Relaxed structures from a DFT study of interstitial F in SiC (P63mc)

They can include metastable forms and reference structures, such as a clean host or a free molecule. Learned potentials proposed many of the starting structures, and made any amorphous part.

A periodic cell (C48FSi48, charge +1), relaxed in r2SCAN:
97
Lattice="0 0 10.0772 9.2335 5.3309 0 0 10.6619 0" pbc="T T T"
Si 1.539 2.679 0.005
Si 3.011 5.448 0.015
Si 6.181 5.395 0.008
Si 6.232 10.583 0.024
Si 7.68 13.327 0.009
Si 4.591 3.182 0.179
C 1.533 2.672 1.885
C 4.611 2.733 1.941
C 6.149 5.349 1.899
C 9.225 5.337 1.877
C 3.065 5.364 1.906
C 1.517 7.998 1.882
C 4.608 8 1.879
C 7.69 8 1.879
C 3.078 10.655 1.861
C 6.15 10.672 1.887
C 9.226 10.663 1.879
C 7.685 13.335 1.887
Si 3.063 1.782 2.503
Si 1.53 4.45 2.523
Si 7.689 4.45 2.524
Si 3.059 7.131 2.531
Si 6.15 7.123 2.524
Si 9.228 7.109 2.516
Si 1.518 9.771 2.51
Si 4.61 9.768 2.508
Si 7.699 9.77 2.515
Si 9.218 12.437 2.521
Si 6.154 12.456 2.518
Si 4.604 4.504 2.592
C 1.534 4.438 4.416
C 7.682 4.438 4.416
C 3.065 7.112 4.417
C 6.148 7.103 4.414
C 9.232 7.1 4.409
C 1.519 9.761 4.39
C 4.611 9.764 4.393
C 7.701 9.756 4.391
C 3.071 12.426 4.4
C 6.144 12.431 4.409
C 9.214 12.428 4.411
C 4.604 4.446 4.462
Si 1.537 2.659 5.038
Si 1.518 7.989 5.027
Si 4.609 7.991 5.031
Si 7.695 7.985 5.028
Si 3.056 10.638 4.998
Si 6.167 10.638 4.993
Si 9.225 10.651 5.032
Si 7.681 13.321 5.039
Si 9.227 15.985 5.031
Si 3.06 5.338 5.052
Si 6.153 5.331 5.054
Si 4.605 13.308 5.053
C 1.541 2.654 6.936
C 3.066 5.328 6.932
C 6.145 5.314 6.938
C 1.508 7.973 6.908
C 4.609 7.98 6.919
C 7.7 7.969 6.912
C 3.045 10.606 6.87
C 6.187 10.605 6.858
C 9.221 10.642 6.92
C 7.674 13.314 6.933
C 9.231 15.977 6.919
C 4.602 13.265 6.977
Si 4.626 11.402 7.418
Si 7.697 6.202 7.547
Si 3.047 8.834 7.531
Si 6.165 8.847 7.529
Si 1.543 11.53 7.541
Si 7.684 11.531 7.539
Si 3.067 3.563 7.577
Si 1.514 6.208 7.551
Si 4.608 6.21 7.556
Si 9.227 8.868 7.553
Si 6.138 14.198 7.565
Si 9.218 14.204 7.551
C 4.633 10.996 9.281
C 1.472 6.242 9.443
C 7.712 6.229 9.442
C 3.015 8.756 9.43
C 6.161 8.84 9.431
C 9.226 8.875 9.448
C 1.571 11.533 9.441
C 7.678 11.549 9.442
C 9.203 14.224 9.447
C 6.165 3.606 9.47
C 3.003 3.729 9.48
C 4.613 6.223 9.455
F 4.121 12.412 9.581
Si 0.002 0.003 10.069
Si 1.471 7.971 10.074
Si 4.605 7.977 10.072
Si 7.706 7.983 10.072
Si 3.001 10.466 10.068
Si 9.218 10.651 10.072

A periodic cell (C48FSi48, charge +1), relaxed in HSE06:
97
Lattice="0 0 10.0772 9.2335 5.3309 0 0 10.6619 0" pbc="T T T"
Si 4.618 2.67 0.01
Si 0.001 5.338 0.009
Si 3.08 5.334 0.01
Si 6.162 5.329 0.005
Si 4.618 8 0.011
Si 3.075 10.659 0.007
Si 6.155 10.664 0.01
F 9.184 15.644 0.974
C 1.537 2.668 1.896
C 4.616 2.675 1.896
C 0 5.345 1.895
C 3.079 5.343 1.893
C 6.18 5.337 1.908
C 1.524 8.035 1.9
C 4.618 8.005 1.896
C 7.698 7.996 1.893
C 3.057 10.669 1.908
C 6.154 10.673 1.893
C 7.708 13.364 1.903
C 0 0.018 2.392
Si 3.079 1.785 2.535
Si 1.54 4.459 2.521
Si 4.613 4.451 2.524
Si 3.075 7.117 2.519
Si 6.153 7.115 2.535
Si 4.619 9.781 2.525
Si 7.691 9.788 2.519
Si 6.155 12.448 2.52
Si 9.232 12.451 2.536
Si 0 1.869 2.615
Si 7.62 4.416 2.699
Si 1.611 9.75 2.689
C 3.077 1.778 4.428
C 1.537 4.449 4.414
C 4.608 4.442 4.417
C 0 7.113 4.427
C 3.086 7.104 4.409
C 6.156 7.109 4.427
C 4.624 9.773 4.417
C 7.695 9.781 4.412
C 6.146 12.434 4.41
C 0.001 1.79 4.488
C 7.661 4.428 4.546
C 1.568 9.761 4.54
Si 4.617 2.668 5.046
Si 0 5.334 5.044
Si 3.077 5.333 5.042
Si 4.617 7.998 5.045
Si 7.682 8.018 5.049
Si 6.158 10.664 5.042
Si 1.553 2.686 5.051
Si 6.12 5.337 5.07
Si 1.558 7.966 5.057
Si 0 10.66 5.109
Si 3.112 10.668 5.068
Si 7.675 13.296 5.06
C 1.55 2.694 6.922
C 4.62 2.669 6.936
C 0 5.33 6.934
C 3.078 5.331 6.934
C 6.122 5.333 6.934
C 1.567 7.965 6.916
C 4.615 7.999 6.936
C 7.685 8.026 6.918
C 3.112 10.663 6.935
C 6.157 10.662 6.934
C 7.669 13.295 6.917
C 0.001 0.002 7.016
Si 1.616 0.935 7.506
Si 7.62 6.268 7.502
Si 0.002 8.785 7.469
Si 0.001 3.56 7.562
Si 3.09 3.565 7.571
Si 6.154 3.554 7.565
Si 1.544 6.204 7.573
Si 4.601 6.228 7.577
Si 3.083 8.885 7.566
Si 6.146 8.896 7.57
Si 7.692 11.536 7.574
Si 4.635 11.559 7.576
C 0.003 8.804 9.301
C 1.581 0.919 9.382
C 7.655 6.253 9.372
Si 0.001 10.656 9.391
C 0.002 3.56 9.456
C 3.081 3.557 9.465
C 6.161 3.56 9.459
C 1.544 6.221 9.468
C 4.62 6.223 9.471
C 3.077 8.89 9.46
C 6.156 8.888 9.464
C 4.617 11.554 9.471
C 7.693 11.552 9.469
Si 1.533 2.675 10.076
Si 1.537 8.005 10.066
Si 7.702 8.005 10.073
Si 7.698 13.336 10.068

A periodic cell (C48FSi48, net moment 1 μB), relaxed in HSE06:
97
Lattice="0 0 10.0772 9.2335 5.3309 0 0 10.6619 0" pbc="T T T"
Si 4.617 2.67 0.011
Si 0 5.335 0.008
Si 3.083 5.332 0.009
Si 6.171 5.329 0.001
Si 4.616 8.001 0.01
Si 3.062 10.661 0.001
Si 6.152 10.662 0.009
F 9.225 15.592 0.934
C 1.531 2.667 1.895
C 4.614 2.679 1.895
C -0.001 5.341 1.894
C 3.08 5.344 1.89
C 6.184 5.341 1.901
C 1.523 8.032 1.893
C 4.619 8.009 1.895
C 7.702 7.997 1.894
C 3.048 10.673 1.901
C 6.152 10.674 1.89
C 7.709 13.361 1.893
Si 3.073 1.787 2.532
Si 1.543 4.456 2.519
Si 4.621 4.456 2.521
Si 3.074 7.122 2.513
Si 6.158 7.117 2.531
Si 4.61 9.788 2.521
Si 7.688 9.786 2.518
Si 6.156 12.453 2.514
Si 9.232 12.453 2.527
Si 7.656 4.435 2.675
Si 9.232 7.2 2.654
Si 1.574 9.767 2.675
C -0.001 0.061 2.775
C 3.069 1.779 4.428
C 4.603 4.444 4.413
C 1.542 4.464 4.412
C 0 7.119 4.421
C 3.096 7.1 4.403
C 6.163 7.11 4.427
C 4.629 9.775 4.414
C 7.69 9.796 4.411
C 6.137 12.431 4.404
C 7.62 4.402 4.545
C 9.232 7.207 4.536
C 1.612 9.733 4.544
Si 0 0.009 4.996
Si 4.612 2.669 5.039
Si 0.001 5.341 5.04
Si 3.079 5.337 5.038
Si 4.622 8 5.039
Si 6.155 10.667 5.039
Si 1.554 2.709 5.067
Si 6.12 5.33 5.069
Si 1.571 7.963 5.054
Si 7.678 8.041 5.068
Si 3.113 10.661 5.069
Si 7.664 13.295 5.054
C 1.556 2.697 6.933
C 4.619 2.669 6.932
C 0.001 5.33 6.932
C 3.082 5.331 6.934
C 6.121 5.334 6.934
C 1.571 7.957 6.908
C 4.615 8 6.932
C 7.678 8.029 6.933
C 3.113 10.665 6.934
C 6.153 10.663 6.934
C 7.664 13.288 6.908
C 0 10.659 6.955
Si 0.001 8.799 7.434
Si 1.591 0.921 7.49
Si 7.644 6.252 7.489
Si 0.001 3.559 7.563
Si 3.091 3.564 7.575
Si 6.156 3.554 7.559
Si 1.544 6.205 7.572
Si 4.606 6.228 7.577
Si 3.079 8.885 7.559
Si 6.144 8.895 7.575
Si 7.692 11.536 7.572
Si 4.63 11.559 7.578
C 0.001 8.769 9.253
C 1.573 0.911 9.363
C 7.663 6.243 9.361
C 0.002 3.557 9.458
C 3.079 3.555 9.468
C 6.16 3.556 9.454
C 1.546 6.214 9.466
C 4.622 6.223 9.47
C 3.076 8.887 9.454
C 6.156 8.886 9.467
Si 0 10.62 9.467
C 7.69 11.544 9.466
C 4.614 11.553 9.471
Si 1.53 2.659 10.074
Si 1.529 8.004 10.057
Si 7.705 7.991 10.073
Si 7.705 13.334 10.058

A periodic cell (C48FSi48, charge -1), relaxed in HSE06:
97
Lattice="0 0 10.0772 9.2335 5.3309 0 0 10.6619 0" pbc="T T T"
Si 4.617 2.666 0.006
Si 3.079 5.33 0.005
Si 6.155 5.333 0.005
Si 1.539 7.993 0.006
Si 4.615 7.994 0.005
Si 7.693 7.997 0.007
Si 6.155 10.664 0.005
Si 9.23 10.661 0.005
Si 7.695 13.326 0.005
C 1.537 2.749 1.829
C 9.159 5.288 1.829
C 3.149 10.618 1.829
C 4.615 2.664 1.889
C 3.083 5.343 1.891
C 6.14 5.329 1.891
C 1.539 7.995 1.889
C 4.625 7.982 1.891
C 7.694 7.996 1.889
C 6.169 10.66 1.891
C 9.225 10.676 1.891
C 7.686 13.315 1.892
Si 0.02 1.763 2.523
Si 3.053 1.762 2.522
Si 4.609 4.436 2.52
Si 7.674 4.431 2.503
Si 1.536 4.464 2.503
Si -0.001 7.115 2.52
Si 3.075 7.114 2.52
Si 6.162 7.104 2.52
Si 1.537 9.797 2.523
Si 4.634 9.76 2.504
Si 7.698 9.768 2.52
Si 6.146 12.435 2.52
F 1.536 0.887 3.176
C 1.537 4.448 4.408
C 4.622 4.447 4.417
C 7.687 4.438 4.409
C 3.078 7.096 4.418
C 6.145 7.11 4.418
C 4.622 9.769 4.409
C 7.686 9.779 4.418
C 6.162 12.44 4.417
C 9.231 12.429 4.418
C 3.14 1.813 4.462
C 9.168 7.144 4.463
C 1.537 9.698 4.463
Si 1.538 2.671 5.046
Si 3.08 5.325 5.035
Si 6.157 5.335 5.035
Si 9.227 5.327 5.045
Si 4.611 7.995 5.035
Si 3.083 10.658 5.046
Si 6.153 10.665 5.034
Si 9.23 10.657 5.035
Si 7.699 13.326 5.034
Si 4.645 2.681 5.063
Si 1.539 7.961 5.062
Si 7.664 8.013 5.063
C 1.539 2.67 6.937
C 4.633 2.674 6.944
C 3.079 5.329 6.925
C 6.156 5.332 6.926
C 1.538 7.976 6.944
C 4.615 7.995 6.925
C 7.677 8.005 6.944
C 3.082 10.659 6.937
C 6.155 10.663 6.925
C 9.231 10.66 6.925
C 7.696 13.326 6.925
C 9.229 15.989 6.936
Si 3.086 3.556 7.559
Si 6.165 3.559 7.569
Si 1.539 6.208 7.568
Si 4.617 6.219 7.558
Si 7.69 6.224 7.559
Si 0.002 8.876 7.56
Si 3.076 8.877 7.559
Si 6.147 8.89 7.568
Si 9.226 8.886 7.559
Si 1.539 11.549 7.562
Si 4.623 11.556 7.56
Si 7.694 11.55 7.558
C 3.087 3.559 9.444
C 7.686 6.225 9.444
C 0.001 8.873 9.445
C 3.079 8.873 9.444
C 9.225 8.89 9.444
C 4.627 11.556 9.444
C 6.162 3.558 9.459
C 1.539 6.212 9.458
C 4.617 6.219 9.452
C 6.151 8.889 9.459
C 1.54 11.55 9.453
C 7.695 11.551 9.452
Si 1.538 2.681 10.063
Si 9.218 5.322 10.063
Si 3.092 10.652 10.063

A periodic cell (C48FSi48, charge +1), relaxed in DD-RSH-CAM:
97
Lattice="0 0 10.0772 9.2335 5.3309 0 0 10.6619 0" pbc="T T T"
Si 4.618 2.67 0.01
Si 0.001 5.339 0.009
Si 3.08 5.334 0.01
Si 6.163 5.329 0.005
Si 4.618 8 0.011
Si 3.075 10.658 0.006
Si 6.155 10.664 0.01
F 9.185 15.647 0.972
C 1.538 2.668 1.895
C 4.616 2.675 1.896
C 0 5.345 1.895
C 3.079 5.343 1.892
C 6.18 5.337 1.908
C 1.524 8.035 1.9
C 4.618 8.005 1.896
C 7.697 7.996 1.893
C 3.057 10.669 1.907
C 6.154 10.673 1.893
C 7.708 13.365 1.903
C 0 0.017 2.388
Si 3.079 1.785 2.535
Si 1.54 4.459 2.522
Si 4.613 4.451 2.524
Si 3.075 7.118 2.519
Si 6.153 7.115 2.535
Si 4.619 9.781 2.525
Si 7.691 9.788 2.519
Si 6.155 12.448 2.52
Si 9.232 12.451 2.536
Si 0 1.867 2.612
Si 7.622 4.417 2.697
Si 1.609 9.751 2.687
C 3.077 1.778 4.428
C 1.537 4.449 4.414
C 4.608 4.442 4.417
C -0.001 7.113 4.428
C 3.086 7.104 4.41
C 6.156 7.109 4.428
C 4.624 9.773 4.418
C 7.695 9.78 4.412
C 6.146 12.434 4.41
C 0.001 1.789 4.486
C 7.662 4.428 4.545
C 1.568 9.761 4.538
Si 4.617 2.668 5.045
Si 0 5.334 5.044
Si 3.077 5.333 5.042
Si 4.617 7.998 5.045
Si 7.683 8.017 5.048
Si 6.158 10.663 5.042
Si 1.552 2.685 5.05
Si 6.12 5.337 5.07
Si 1.558 7.966 5.057
Si 0 10.66 5.109
Si 3.112 10.668 5.068
Si 7.675 13.296 5.059
C 1.55 2.693 6.921
C 4.62 2.669 6.936
C 0 5.33 6.934
C 3.078 5.331 6.934
C 6.122 5.333 6.934
C 1.566 7.965 6.915
C 4.615 7.999 6.936
C 7.685 8.026 6.918
C 3.112 10.663 6.935
C 6.157 10.662 6.934
C 7.669 13.295 6.917
C 0.001 0.001 7.018
Si 1.616 0.935 7.508
Si 7.62 6.268 7.504
Si 0.002 8.785 7.471
Si 0.001 3.56 7.562
Si 3.09 3.564 7.571
Si 6.155 3.554 7.565
Si 1.544 6.205 7.573
Si 4.601 6.227 7.577
Si 3.082 8.885 7.565
Si 6.146 8.896 7.57
Si 7.693 11.536 7.574
Si 4.635 11.558 7.576
C 0.003 8.804 9.303
C 1.58 0.919 9.384
C 7.656 6.253 9.374
Si 0.001 10.655 9.398
C 0.002 3.561 9.456
C 3.081 3.557 9.465
C 6.16 3.56 9.459
C 1.544 6.222 9.468
C 4.62 6.223 9.472
C 3.078 8.889 9.46
C 6.157 8.888 9.464
C 4.617 11.554 9.471
C 7.693 11.552 9.47
Si 1.533 2.675 10.076
Si 1.538 8.006 10.066
Si 7.702 8.006 10.073
Si 7.697 13.337 10.068

A periodic cell (C48FSi48, net moment 1 μB), relaxed in DD-RSH-CAM:
97
Lattice="0 0 10.0772 9.2335 5.3309 0 0 10.6619 0" pbc="T T T"
Si 4.618 2.667 0.01
Si 0 5.335 0.009
Si 3.079 5.33 0.01
Si 4.615 7.997 0.01
Si 3.063 10.66 0
Si 6.155 10.66 0.01
F 9.225 15.61 0.921
C 1.533 2.669 1.897
C 4.614 2.674 1.895
C -0.001 5.346 1.895
C 3.079 5.342 1.89
C 6.179 5.339 1.9
C 1.523 8.035 1.891
C 4.618 8.004 1.895
C 7.7 8 1.896
C 3.053 10.67 1.901
C 6.152 10.672 1.891
C 7.708 13.365 1.891
Si 3.071 1.783 2.534
Si 1.54 4.458 2.52
Si 4.618 4.451 2.521
Si 3.071 7.12 2.512
Si 6.159 7.114 2.533
Si 4.612 9.783 2.522
Si 7.69 9.788 2.52
Si 6.159 12.451 2.513
Si 9.232 12.458 2.527
Si 7.657 4.439 2.671
Si 9.231 7.201 2.652
Si 1.573 9.77 2.672
C -0.001 0.061 2.766
C 3.07 1.779 4.43
C 4.603 4.441 4.414
C 1.543 4.465 4.413
C 0 7.12 4.422
C 3.093 7.1 4.403
C 6.162 7.11 4.429
C 4.63 9.772 4.414
C 7.689 9.796 4.413
C 6.139 12.431 4.403
C -0.001 1.877 4.534
C 7.619 4.405 4.541
C 1.613 9.736 4.541
Si 0 0.01 4.992
Si 4.614 2.667 5.041
Si 0 5.342 5.039
Si 3.081 5.337 5.039
Si 4.62 7.998 5.04
Si 6.153 10.668 5.039
Si 1.555 2.709 5.068
Si 6.118 5.33 5.07
Si 1.57 7.966 5.054
Si 7.678 8.04 5.068
Si 3.116 10.661 5.07
Si 7.664 13.298 5.054
C 0.001 0 6.944
C 1.556 2.696 6.934
C 4.62 2.668 6.934
C 0 5.33 6.932
C 3.08 5.33 6.935
C 6.123 5.336 6.935
C 1.567 7.958 6.908
C 4.614 7.999 6.934
C 7.677 8.027 6.934
C 3.111 10.666 6.935
C 6.154 10.662 6.935
C 7.667 13.29 6.908
Si 0.001 8.806 7.436
Si 1.588 0.918 7.494
Si 7.649 6.25 7.492
Si 0.001 3.558 7.562
Si 3.092 3.562 7.575
Si 6.158 3.555 7.558
Si 1.543 6.206 7.571
Si 4.605 6.227 7.577
Si 3.078 8.885 7.558
Si 6.144 8.893 7.575
Si 7.693 11.537 7.571
Si 4.63 11.558 7.577
C 0.001 8.772 9.256
C 1.573 0.912 9.365
C 7.663 6.244 9.363
C 0.002 3.558 9.456
C 3.08 3.552 9.469
C 6.159 3.556 9.454
C 1.545 6.214 9.466
C 4.619 6.22 9.471
C 3.077 8.886 9.454
C 6.155 8.884 9.469
Si 0 10.619 9.481
C 7.691 11.544 9.466
C 4.617 11.55 9.471
Si 1.529 2.661 10.075
Si 6.171 5.33 10.076
Si 1.528 8.004 10.055
Si 7.705 7.992 10.074
Si 7.705 13.335 10.055

A periodic cell (C48FSi48, charge -1), relaxed in DD-RSH-CAM:
97
Lattice="0 0 10.0772 9.2335 5.3309 0 0 10.6619 0" pbc="T T T"
Si 4.617 2.666 0.007
Si 3.079 5.33 0.005
Si 6.155 5.333 0.005
Si 1.539 7.994 0.007
Si 4.615 7.994 0.004
Si 7.693 7.997 0.008
Si 6.156 10.664 0.005
Si 9.23 10.661 0.005
Si 7.695 13.326 0.005
C 1.537 2.749 1.829
C 9.16 5.288 1.829
C 3.149 10.618 1.829
C 4.611 2.662 1.89
C 3.083 5.344 1.891
C 6.14 5.329 1.892
C 1.539 8 1.89
C 4.626 7.981 1.891
C 7.698 7.994 1.891
C 6.17 10.66 1.891
C 9.225 10.677 1.891
C 7.685 13.315 1.892
Si 0.026 1.76 2.526
Si 3.047 1.759 2.525
Si 4.608 4.435 2.52
Si 7.673 4.431 2.503
Si 1.536 4.464 2.502
Si 0 7.116 2.52
Si 3.074 7.115 2.52
Si 6.163 7.104 2.52
Si 1.537 9.803 2.525
Si 4.634 9.76 2.503
Si 7.698 9.767 2.52
Si 6.144 12.435 2.52
F 1.536 0.887 3.175
C 1.537 4.448 4.407
C 4.621 4.446 4.417
C 7.687 4.438 4.408
C 3.078 7.097 4.418
C 6.146 7.11 4.418
C 4.621 9.769 4.408
C 7.686 9.778 4.417
C 6.162 12.44 4.417
C 9.231 12.43 4.418
C 3.139 1.812 4.462
C 9.169 7.143 4.463
C 1.537 9.699 4.463
Si 1.538 2.671 5.045
Si 3.079 5.325 5.034
Si 6.156 5.334 5.034
Si 9.227 5.327 5.045
Si 4.611 7.995 5.034
Si 3.082 10.658 5.045
Si 6.153 10.665 5.034
Si 9.23 10.658 5.034
Si 7.698 13.326 5.034
Si 4.644 2.681 5.062
Si 1.539 7.963 5.062
Si 7.665 8.012 5.062
C 1.539 2.67 6.937
C 4.633 2.674 6.944
C 3.079 5.329 6.925
C 6.155 5.332 6.925
C 1.538 7.977 6.943
C 4.615 7.995 6.925
C 7.678 8.005 6.944
C 3.082 10.659 6.936
C 6.155 10.663 6.925
C 9.231 10.66 6.925
C 7.695 13.326 6.925
C 9.228 15.989 6.936
Si 3.086 3.556 7.559
Si 6.165 3.559 7.569
Si 1.539 6.208 7.568
Si 4.617 6.219 7.558
Si 7.69 6.224 7.559
Si 0.002 8.876 7.56
Si 3.076 8.876 7.559
Si 6.147 8.89 7.569
Si 9.226 8.886 7.559
Si 1.539 11.549 7.562
Si 4.623 11.556 7.56
Si 7.695 11.55 7.558
C 3.087 3.56 9.444
C 7.686 6.225 9.445
C 0.001 8.873 9.445
C 3.079 8.873 9.444
C 9.225 8.89 9.445
C 4.627 11.556 9.445
C 6.161 3.558 9.46
C 1.539 6.213 9.459
C 4.617 6.219 9.452
C 6.152 8.888 9.459
C 1.54 11.55 9.454
C 7.695 11.551 9.452
Si 1.538 2.682 10.062
Si 9.218 5.322 10.063
Si 3.093 10.652 10.062
